Relaxed structures: F-43m SiC(110) on I4/mcm Ba3SiO5(112)

6 cells of SiC(110) on 1 of Ba3SiO5(112), with [1-1-1] along [11-1]; the film is strained by +1.0% and −3.8% in the plane and +0.8% along its normal. The learned potential PET-MAD placed the film on the substrate, for up to three pairs of terminations. DFT then relaxed up to 6 Å on each side of the interface, with the rest of the substrate held and the rest of the film rigid, and the same atoms of each slab alone.

The interface (30 Ba, 72 C, 50 O and 82 Si atoms), relaxed in r2SCAN+rVV10:
234
Lattice="7.6082 0 0 0 10.2555 0 0 0 51.2" pbc="T T F"
Ba 6.885 0.659 6.754
Ba 4.019 5.112 6.911
O 4.858 2.615 6.95
Ba 0.96 7.552 7.893
O 6.074 8.958 7.859
O 6.083 6.344 8.008
O 3.689 7.572 8.027
O 1.148 0.052 8.213
O 1.861 5.057 8.169
Si 5.233 2.584 8.529
Si 5.267 7.684 8.46
O 6.857 2.461 8.713
Ba 1.876 2.54 8.796
O 4.534 1.314 9.288
O 4.634 3.926 9.257
O 5.251 7.791 10.103
Ba 3.133 9.604 10.149
Ba 6.911 5.059 10.295
Ba 3.138 5.839 10.366
Ba 6.909 10.253 10.372
O 0.89 7.673 10.535
O 1.75 1.252 11.492
O 1.756 3.869 11.488
Ba 4.349 2.553 11.716
O 7.036 2.576 11.902
O 4.848 0 12.184
Si 1.044 2.564 12.184
O 4.848 5.128 12.184
Si 1.044 7.692 12.184
O 2.656 7.692 12.491
Ba 5.32 7.692 12.7
O 0.318 6.378 12.847
O 0.318 9.005 12.847
O 1.203 2.564 13.817
Ba 2.772 0 14.078
Ba 6.576 0.7 14.078
Ba 6.576 4.428 14.078
Ba 2.772 5.128 14.078
O 4.342 2.564 14.338
O 5.227 6.378 15.309
O 5.227 9.005 15.309
Ba 0.225 7.692 15.455
O 2.888 7.692 15.664
O 0.696 0 15.972
Si 4.5 2.564 15.972
O 0.696 5.128 15.972
Si 4.5 7.692 15.972
O 6.112 2.564 16.279
Ba 1.168 2.564 16.488
O 3.773 1.25 16.635
O 3.773 3.877 16.635
O 4.659 7.692 17.605
Ba 6.228 0 17.866
Ba 6.228 5.128 17.866
Ba 2.424 5.827 17.866
Ba 2.424 9.556 17.866
O 0.19 7.692 18.126
O 1.075 1.25 19.097
O 1.075 3.877 19.097
Ba 3.681 2.564 19.243
O 6.344 2.564 19.452
O 4.157 5.207 19.675
Si 0.338 2.564 19.775
Si 0.281 7.654 19.752
O 4.108 10.211 19.825
O 1.879 7.641 20.155
O 7.144 6.327 20.314
O 7.143 8.974 20.346
Ba 4.627 7.673 20.392
O 0.482 2.564 21.411
Ba 1.818 10.129 21.409
Ba 5.856 4.465 21.52
Ba 1.86 5.235 21.667
Ba 5.927 0.394 21.915
O 3.49 3.192 21.85
O 3.564 0.789 22.973
O 4.014 6.084 23.126
Si 3.834 2.364 23.189
O 5.03 8.495 23.296
O 5.451 2.538 23.46
O 7.312 5.2 23.674
O 2.364 8.056 23.7
O 0.401 0.096 23.763
Si 3.872 7.524 23.852
Ba 0.405 2.687 24.125
Ba 7.403 7.786 24.287
O 3.038 2.86 24.524
Ba 5.025 4.624 24.867
Ba 2.629 10.234 25.051
O 4.219 7.42 25.591
Si 3.838 7.027 27.179
C 2.006 7.073 27.335
C 7.096 8.813 27.34
C 4.569 0.335 27.354
C 2.024 1.99 27.38
C 7.106 3.7 27.36
C 4.589 5.396 27.463
Si 6.322 0.131 27.585
Si 3.792 1.895 27.646
Si 1.261 3.563 27.641
Si 6.331 5.26 27.721
Si 1.223 8.605 27.668
C 4.539 7.959 28.804
Si 1.367 1.142 28.906
C 7.098 1.135 28.925
Si 6.446 2.852 28.907
Si 3.922 4.589 28.937
Si 1.396 6.282 28.89
Si 6.408 7.982 28.875
C 2.028 9.683 28.922
Si 3.914 9.679 28.864
C 4.569 2.867 28.975
C 2.039 4.563 28.959
C 7.123 6.285 28.98
Si 3.911 7.144 30.435
C 4.54 0.258 30.475
Si 6.429 0.281 30.502
C 2.007 1.974 30.492
Si 3.899 1.988 30.519
Si 1.367 3.706 30.519
C 7.085 3.689 30.491
C 4.552 5.412 30.511
Si 6.439 5.423 30.532
C 2.022 7.109 30.482
Si 1.363 8.829 30.506
C 7.075 8.813 30.474
Si 1.367 1.146 32.044
C 7.085 1.129 32.04
C 4.551 2.842 32.048
Si 6.441 2.857 32.043
C 2.018 4.551 32.049
Si 3.906 4.576 32.046
Si 1.381 6.282 32.037
C 4.551 7.965 32.022
Si 6.438 7.989 32.036
C 2.014 9.676 32.042
Si 3.907 9.689 32.035
C 7.098 6.264 32.055
C 4.552 0.274 33.593
Si 6.44 0.293 33.593
C 2.015 1.983 33.593
Si 3.904 2.002 33.593
Si 1.368 3.712 33.593
C 7.088 3.692 33.593
C 4.552 5.402 33.593
Si 6.44 5.421 33.593
C 2.015 7.111 33.593
Si 3.904 7.13 33.593
Si 1.368 8.839 33.593
C 7.088 8.82 33.593
Si 1.368 1.148 35.144
C 7.088 1.129 35.144
C 4.552 2.838 35.144
Si 6.44 2.857 35.144
C 2.015 4.547 35.144
Si 3.904 4.566 35.144
Si 1.368 6.275 35.144
C 7.088 6.256 35.144
C 4.552 7.966 35.144
Si 6.44 7.985 35.144
C 2.015 9.675 35.144
Si 3.904 9.694 35.144
C 4.552 0.274 36.695
Si 6.44 0.293 36.695
C 2.015 1.983 36.695
Si 3.904 2.002 36.695
Si 1.368 3.712 36.695
C 7.088 3.692 36.695
C 4.552 5.402 36.695
Si 6.44 5.421 36.695
C 2.015 7.111 36.695
Si 3.904 7.13 36.695
Si 1.368 8.839 36.695
C 7.088 8.82 36.695
Si 1.368 1.148 38.246
C 7.088 1.129 38.246
C 4.552 2.838 38.246
Si 6.44 2.857 38.246
C 2.015 4.547 38.246
Si 3.904 4.566 38.246
Si 1.368 6.275 38.246
C 7.088 6.256 38.246
C 4.552 7.966 38.246
Si 6.44 7.985 38.246
C 2.015 9.675 38.246
Si 3.904 9.694 38.246
C 4.552 0.276 39.791
Si 6.44 0.295 39.796
C 2.016 1.986 39.791
Si 3.904 2.004 39.796
Si 1.368 3.713 39.796
C 7.088 3.695 39.791
C 4.552 5.404 39.791
Si 6.44 5.423 39.796
C 2.016 7.113 39.791
Si 3.904 7.132 39.796
Si 1.368 8.841 39.796
C 7.088 8.823 39.791
Si 1.364 1.145 41.322
C 7.084 1.126 41.349
C 4.548 2.835 41.349
Si 6.436 2.854 41.322
C 2.012 4.544 41.349
Si 3.9 4.564 41.322
Si 1.364 6.273 41.322
C 7.084 6.254 41.349
C 4.548 7.963 41.349
Si 6.436 7.982 41.322
C 2.012 9.672 41.349
Si 3.9 9.691 41.322
C 4.564 0.292 42.897
Si 6.442 0.293 42.937
C 2.028 2.001 42.897
Si 3.906 2.003 42.937
Si 1.37 3.712 42.937
C 7.1 3.711 42.897
C 4.564 5.42 42.897
Si 6.442 5.421 42.937
C 2.028 7.129 42.897
Si 3.906 7.13 42.937
Si 1.37 8.84 42.937
C 7.1 8.838 42.897
Si 1.23 0.975 44.204
Si 6.302 2.684 44.204
Si 3.766 4.393 44.204
Si 1.23 6.103 44.204
Si 6.302 7.812 44.204
Si 3.766 9.521 44.204
C 7.104 1.148 44.446
C 4.568 2.857 44.446
C 2.032 4.566 44.446
C 7.104 6.276 44.446
C 4.568 7.985 44.446
C 2.032 9.694 44.446

The strained slab of F-43m SiC(110) alone (72 C and 72 Si atoms), relaxed in r2SCAN+rVV10:
144
Lattice="7.6082 0 0 0 10.2555 0 0 0 30.24" pbc="T T F"
C 4.566 0.239 6.57
C 2.03 1.948 6.569
C 7.102 3.658 6.569
C 4.566 5.366 6.569
C 2.03 7.076 6.569
C 7.102 8.785 6.569
Si 6.317 0.088 6.814
Si 3.781 1.797 6.814
Si 1.245 3.506 6.814
Si 6.317 5.216 6.815
Si 3.781 6.925 6.814
Si 1.245 8.634 6.814
Si 1.371 1.111 8.087
C 7.1 1.107 8.13
C 4.565 2.816 8.13
Si 6.444 2.821 8.088
C 2.029 4.526 8.13
Si 3.907 4.529 8.088
Si 1.372 6.239 8.088
C 7.102 6.234 8.13
C 4.565 7.944 8.13
Si 6.444 7.947 8.087
C 2.029 9.653 8.13
Si 3.908 9.657 8.088
C 4.543 0.235 9.685
Si 6.435 0.253 9.706
C 2.006 1.942 9.684
Si 3.898 1.964 9.706
Si 1.363 3.672 9.706
C 7.08 3.653 9.685
C 4.543 5.362 9.685
Si 6.434 5.382 9.706
C 2.007 7.071 9.685
Si 3.898 7.091 9.706
Si 1.362 8.8 9.706
C 7.079 8.779 9.685
Si 1.368 1.118 11.24
C 7.086 1.099 11.244
C 4.55 2.809 11.244
Si 6.44 2.827 11.24
C 2.014 4.518 11.244
Si 3.904 4.537 11.24
Si 1.368 6.246 11.24
C 7.086 6.227 11.244
C 4.55 7.936 11.244
Si 6.44 7.955 11.24
C 2.014 9.645 11.244
Si 3.904 9.665 11.24
C 4.547 0.243 12.794
Si 6.436 0.262 12.794
C 2.011 1.952 12.794
Si 3.9 1.971 12.794
Si 1.364 3.68 12.794
C 7.083 3.661 12.794
C 4.547 5.371 12.794
Si 6.436 5.39 12.794
C 2.011 7.08 12.794
Si 3.9 7.099 12.794
Si 1.364 8.808 12.794
C 7.083 8.789 12.794
Si 1.364 1.117 14.345
C 7.083 1.097 14.345
C 4.547 2.807 14.345
Si 6.436 2.826 14.345
C 2.011 4.516 14.345
Si 3.9 4.535 14.345
Si 1.364 6.244 14.345
C 7.083 6.225 14.345
C 4.547 7.934 14.345
Si 6.436 7.953 14.345
C 2.011 9.644 14.345
Si 3.9 9.663 14.345
C 4.547 0.243 15.896
Si 6.436 0.262 15.896
C 2.011 1.952 15.896
Si 3.9 1.971 15.896
Si 1.364 3.68 15.896
C 7.083 3.661 15.896
C 4.547 5.371 15.896
Si 6.436 5.39 15.896
C 2.011 7.08 15.896
Si 3.9 7.099 15.896
Si 1.364 8.808 15.896
C 7.083 8.789 15.896
Si 1.364 1.117 17.447
C 7.083 1.097 17.447
C 4.547 2.807 17.447
Si 6.436 2.826 17.447
C 2.011 4.516 17.447
Si 3.9 4.535 17.447
Si 1.364 6.244 17.447
C 7.083 6.225 17.447
C 4.547 7.934 17.447
Si 6.436 7.953 17.447
C 2.011 9.644 17.447
Si 3.9 9.663 17.447
C 4.548 0.245 18.993
Si 6.436 0.264 18.997
C 2.012 1.955 18.993
Si 3.9 1.973 18.997
Si 1.364 3.682 18.997
C 7.084 3.664 18.993
C 4.548 5.373 18.993
Si 6.436 5.392 18.997
C 2.012 7.082 18.993
Si 3.9 7.101 18.997
Si 1.364 8.81 18.997
C 7.084 8.792 18.993
Si 1.36 1.114 20.524
Si 6.432 2.823 20.524
Si 3.896 4.533 20.524
Si 1.36 6.242 20.524
Si 6.432 7.951 20.524
Si 3.896 9.66 20.524
C 7.08 1.095 20.551
C 4.544 2.804 20.551
C 2.008 4.513 20.551
C 7.08 6.223 20.551
C 4.544 7.932 20.551
C 2.008 9.641 20.551
C 4.56 0.261 22.099
Si 6.438 0.262 22.139
C 2.024 1.97 22.099
Si 3.902 1.972 22.139
Si 1.366 3.681 22.139
C 7.096 3.679 22.099
C 4.56 5.389 22.099
Si 6.438 5.39 22.139
C 2.024 7.098 22.099
Si 3.902 7.099 22.139
Si 1.366 8.809 22.139
C 7.096 8.807 22.099
Si 1.226 0.944 23.406
Si 6.298 2.653 23.406
Si 3.762 4.362 23.406
Si 1.226 6.071 23.406
Si 6.298 7.781 23.406
Si 3.762 9.49 23.406
C 7.1 1.117 23.648
C 4.564 2.826 23.648
C 2.028 4.535 23.648
C 7.1 6.244 23.648
C 4.564 7.954 23.648
C 2.028 9.663 23.648
